Relaxed structures: Aem2 Bi2TeO5(100) on Pm-3m SrTiO3(100)

1 cell of Bi2TeO5(100) on 3 of SrTiO3(100), with [001] along [011]; the film is strained by +0.7% and +0.4% in the plane and −0.2% along its normal. The learned potential PET-MAD placed the film on the substrate, for up to three pairs of terminations. DFT then relaxed up to 6 Å on each side of the interface, with the rest of the substrate held and the rest of the film rigid, and the same atoms of each slab alone.

The interface (16 Bi, 85 O, 15 Sr, 8 Te and 15 Ti atoms), relaxed in r2SCAN+rVV10:
139
Lattice="3.902 3.902 0 -7.804 3.902 0 0 0 53.76" pbc="T T F"
O -1.954 1.948 6.562
O 1.948 1.948 6.562
O -1.954 5.85 6.562
Sr -7.8 3.904 6.771
Sr -3.898 3.904 6.771
Sr 0.004 3.904 6.771
O -0.001 1.949 8.508
Ti -1.95 1.952 8.463
Ti 1.952 1.952 8.463
O -5.854 3.9 8.507
O -1.952 3.9 8.507
O 1.95 3.9 8.507
O -3.903 5.851 8.508
Ti -1.95 5.854 8.463
O -0.001 5.851 8.508
Sr 0.002 0.001 10.516
O -1.952 1.949 10.474
O 1.95 1.949 10.474
Sr -3.9 3.903 10.516
Sr 0.002 3.903 10.516
O -1.952 5.851 10.474
O -3.902 1.951 12.409
Ti -1.951 1.951 12.409
O 0 1.951 12.409
Ti 1.951 1.951 12.409
O -5.853 3.902 12.409
O -1.951 3.902 12.409
O 1.951 3.902 12.409
O -3.902 5.853 12.409
Ti -1.951 5.853 12.409
Sr 0 0 14.36
O -1.951 1.951 14.36
O 1.951 1.951 14.36
Sr -3.902 3.902 14.36
Sr 0 3.902 14.36
O -1.951 5.853 14.36
O -3.902 1.951 16.311
Ti -1.951 1.951 16.311
O 0 1.951 16.311
Ti 1.951 1.951 16.311
O -5.853 3.902 16.311
O -1.951 3.902 16.311
O 1.951 3.902 16.311
O -3.902 5.853 16.311
Ti -1.951 5.853 16.311
Sr 0 0 18.262
O -1.951 1.951 18.262
O 1.951 1.951 18.262
Sr -3.902 3.902 18.262
Sr 0 3.902 18.262
O -1.951 5.853 18.262
O -3.885 5.865 20.146
Ti -1.969 1.926 20.212
O -3.916 1.973 20.206
O -5.846 3.909 20.232
O -1.933 3.914 20.186
O 1.946 3.918 20.192
Ti -5.853 5.825 20.208
Ti -1.971 5.823 20.184
O 0.014 1.952 20.264
O -2.031 1.998 22.139
O -5.678 5.904 22.138
Sr -3.913 3.857 22.2
Sr -0.021 3.886 22.151
O -2.024 5.819 22.197
Sr -3.91 7.756 22.168
O 0.007 1.997 23.799
O -5.869 3.954 23.948
O 1.978 3.931 24.018
Ti -5.949 5.749 24.029
Ti -1.961 1.828 24.057
O -3.884 1.977 24.11
O -1.92 3.937 24.131
Ti -1.931 5.742 24.085
O -3.893 5.867 24.378
O -1.468 1.925 26.075
O 1.431 2.099 26.069
O -1.822 6.378 26.143
Te -0.091 3.188 26.412
Bi -3.952 7.053 26.414
Te -3.996 3.311 26.545
O -4.247 5.039 27.313
O -3.942 2.522 28.224
O -0.05 2.947 28.261
O -3.326 7.423 28.48
Bi -6.181 5.198 29.358
Bi -2.053 5.517 29.502
Bi -2.076 1.388 29.614
O -5.684 3.448 30.626
O -0.054 1.493 30.666
O -2.169 3.197 30.784
O -0.217 5.151 30.767
O 1.939 3.523 30.963
O -3.713 5.387 30.989
Bi -0.049 3.345 32.021
Bi -3.927 3.429 32.043
Bi -4.08 7.152 32.156
O -5.405 5.734 33.157
O -2.084 4.267 33.48
O 0.932 5.101 33.483
O -0.291 1.603 34.216
O -2.359 6.977 34.22
Te -1.98 1.5 35.021
Te -1.951 5.332 35.014
Bi -5.939 5.277 35.1
O 1.997 3.658 35.714
O -3.63 4.92 35.757
O 0.045 1.697 37.339
O -5.581 2.961 37.293
Te -3.904 3.382 38.037
Te -0.033 3.446 38.023
Bi -3.992 7.227 37.954
O 1.656 3.551 38.83
O -4.313 5.03 38.826
O -4.038 2.327 39.576
O -1.022 3.154 39.563
O -7.352 3.779 39.896
Bi -6.029 5.2 40.89
Bi -1.995 1.393 41.028
Bi -1.974 5.382 41.007
O -0.009 1.571 42.082
O -5.661 3.437 42.061
O -2.169 3.197 42.283
O -0.217 5.151 42.266
O 1.939 3.523 42.462
O -3.713 5.387 42.489
Bi -0.045 3.348 43.515
Bi -3.933 3.419 43.545
Bi -4.067 7.169 43.647
O -5.395 5.748 44.671
O -2.08 4.211 44.989
O 0.831 5.211 44.965
O -0.331 1.375 45.654
O -6.056 3.056 45.662
Te -2.01 1.45 46.497
Te -1.987 5.293 46.513
Bi -5.889 5.326 46.609
O 1.732 3.607 47.167
O -3.716 5.029 47.191

The strained slab of Aem2 Bi2TeO5(100) alone (16 Bi, 40 O and 8 Te atoms), relaxed in r2SCAN+rVV10:
64
Lattice="3.902 3.902 0 -7.804 3.902 0 0 0 34.56" pbc="T T F"
O -5.659 3.138 6.641
O -0.238 1.646 6.685
Bi -3.931 7.271 7.223
Te -3.927 3.347 7.305
Te -0.061 3.389 7.33
O -4.051 5.009 8.148
O 1.608 3.294 8.17
O -4.045 2.271 8.818
O -1.133 3.271 8.844
O -7.342 3.788 9.155
Bi -6.014 5.219 10.171
Bi -1.998 1.395 10.298
Bi -1.984 5.379 10.273
O -0.009 1.587 11.326
O -5.666 3.443 11.345
O -2.168 3.196 11.546
O -0.216 5.15 11.528
O 1.94 3.521 11.725
O -3.712 5.385 11.751
Bi -0.049 3.344 12.783
Bi -3.927 3.428 12.805
Bi -4.079 7.151 12.918
O -5.404 5.733 13.919
O -2.084 4.265 14.242
O 0.933 5.1 14.245
O -0.291 1.602 14.978
O -2.358 6.976 14.982
Te -1.979 1.499 15.783
Te -1.95 5.331 15.776
Bi -5.939 5.276 15.862
O 1.998 3.656 16.476
O -3.629 4.919 16.519
O 0.046 1.696 18.101
O -5.581 2.96 18.055
Bi -3.992 7.226 18.716
Te -3.903 3.381 18.799
Te -0.032 3.444 18.785
O 1.656 3.549 19.592
O -4.313 5.029 19.588
O -4.037 2.326 20.338
O -1.022 3.153 20.325
O -7.351 3.777 20.658
Bi -6.028 5.199 21.652
Bi -1.995 1.391 21.79
Bi -1.973 5.38 21.769
O -0.008 1.57 22.844
O -5.66 3.435 22.823
O -2.168 3.196 23.046
O -0.216 5.15 23.028
O 1.94 3.521 23.224
O -3.712 5.385 23.251
Bi -0.045 3.347 24.277
Bi -3.932 3.418 24.307
Bi -4.066 7.168 24.409
O -5.394 5.746 25.433
O 0.831 5.21 25.727
O -2.079 4.21 25.751
O -0.331 1.373 26.416
O -6.056 3.055 26.424
Te -2.01 1.449 27.259
Te -1.986 5.291 27.275
Bi -5.888 5.325 27.371
O 1.733 3.605 27.93
O -3.716 5.027 27.953

The interface (16 Bi, 85 O, 15 Sr, 8 Te and 15 Ti atoms), relaxed in r2SCAN+rVV10:
139
Lattice="3.902 3.902 0 -7.804 3.902 0 0 0 56" pbc="T T F"
O -3.856 1.979 7.615
O 0.046 1.979 7.615
O -5.815 3.936 7.609
O -1.913 3.936 7.609
O 1.989 3.936 7.609
O -3.856 5.881 7.615
Ti -2.012 1.905 7.702
Ti 1.89 1.905 7.702
Ti -2.012 5.807 7.702
Sr -3.937 3.886 9.443
Sr -0.035 3.886 9.443
Sr 3.867 3.886 9.443
O -1.932 1.957 9.543
O -5.834 5.859 9.543
O -1.932 5.859 9.543
Ti -1.994 1.948 11.511
Ti 1.908 1.948 11.511
O -3.88 1.952 11.493
O 0.022 1.952 11.493
O -5.825 3.902 11.494
O -1.923 3.902 11.494
O 1.979 3.902 11.494
Ti -1.994 5.85 11.511
O -3.88 5.854 11.493
Sr 0 0 13.433
O -1.951 1.951 13.433
O 1.951 1.951 13.433
Sr -3.902 3.902 13.433
Sr 0 3.902 13.433
O -1.951 5.853 13.433
O -3.902 1.951 15.384
Ti -1.951 1.951 15.384
O 0 1.951 15.384
Ti 1.951 1.951 15.384
O -5.853 3.902 15.384
O -1.951 3.902 15.384
O 1.951 3.902 15.384
O -3.902 5.853 15.384
Ti -1.951 5.853 15.384
Sr 0 0 17.335
O -1.951 1.951 17.335
O 1.951 1.951 17.335
Sr -3.902 3.902 17.335
Sr 0 3.902 17.335
O -1.951 5.853 17.335
O -3.902 1.951 19.286
Ti -1.951 1.951 19.286
O 0 1.951 19.286
Ti 1.951 1.951 19.286
O -5.853 3.902 19.286
O -1.951 3.902 19.286
O 1.951 3.902 19.286
O -3.902 5.853 19.286
Ti -1.951 5.853 19.286
O -1.969 1.964 21.206
Sr -3.898 3.894 21.212
Sr 0.004 3.895 21.194
Sr 3.9 3.9 21.205
O -5.827 5.816 21.237
O -1.967 5.891 21.25
O 0 1.937 23.12
O -1.947 3.9 23.129
O 1.94 3.914 23.092
Ti -1.932 1.925 23.19
O -3.906 1.963 23.189
Ti -5.854 5.848 23.216
Ti -1.946 5.831 23.208
O -3.905 5.863 23.239
O -5.849 3.909 23.294
Sr -0.012 3.907 24.922
Sr -3.859 3.854 25.034
Sr -3.878 7.765 25.027
O -1.904 1.93 25.115
O 1.845 2.17 25.132
O -1.937 5.71 25.165
O -5.673 4.057 26.849
O 0.216 4.799 27.273
O -4.234 6.564 27.316
Te 1.857 1.906 27.508
O -2.803 3.535 27.455
Te -2.07 1.821 27.636
Bi -1.961 5.808 27.566
O -5.771 5.366 29.345
O -2.158 1.692 29.517
O -1.406 6.157 29.683
Bi -4.196 3.91 30.479
Bi -0.046 4.307 30.687
Bi -0.059 0.147 30.789
O -5.851 4.163 31.798
O -0.167 1.954 31.945
O -3.754 2.193 31.87
O 1.785 3.908 31.927
O -3.863 6.181 32.124
O -1.711 4.143 32.151
Bi 1.953 2.102 33.182
Bi -1.925 2.186 33.204
Bi -2.078 5.909 33.318
O -3.403 4.491 34.318
O -0.082 3.023 34.641
O 2.934 3.858 34.644
O -6.093 4.262 35.377
O -0.357 5.734 35.381
Te 0.022 0.257 36.182
Te 0.051 4.089 36.175
Bi -3.937 4.034 36.261
O -1.628 3.677 36.918
O -3.805 6.316 36.875
O -5.757 4.356 38.501
O 0.323 5.62 38.454
Bi -1.99 5.984 39.115
Te -1.902 2.139 39.198
Te 1.969 2.202 39.184
O -2.312 3.787 39.987
O -4.146 6.209 39.991
O -2.036 1.084 40.737
O 0.98 1.911 40.724
O -1.448 6.438 41.057
Bi -4.027 3.957 42.051
Bi 0.006 0.149 42.189
Bi 0.028 4.138 42.168
O -3.659 2.193 43.222
O -5.811 4.23 43.243
O -0.167 1.954 43.444
O 1.785 3.908 43.427
O -1.711 4.143 43.65
O -3.863 6.181 43.623
Bi 1.957 2.105 44.676
Bi -1.931 2.176 44.706
Bi -2.065 5.926 44.808
O -3.393 4.504 45.833
O 2.833 3.968 46.127
O -0.078 2.968 46.15
O -6.133 4.033 46.815
O -0.152 5.715 46.823
Te -0.008 0.207 47.658
Te 0.015 4.049 47.674
Bi -3.887 4.083 47.77
O -4.07 6.265 48.329
O -1.714 3.785 48.352
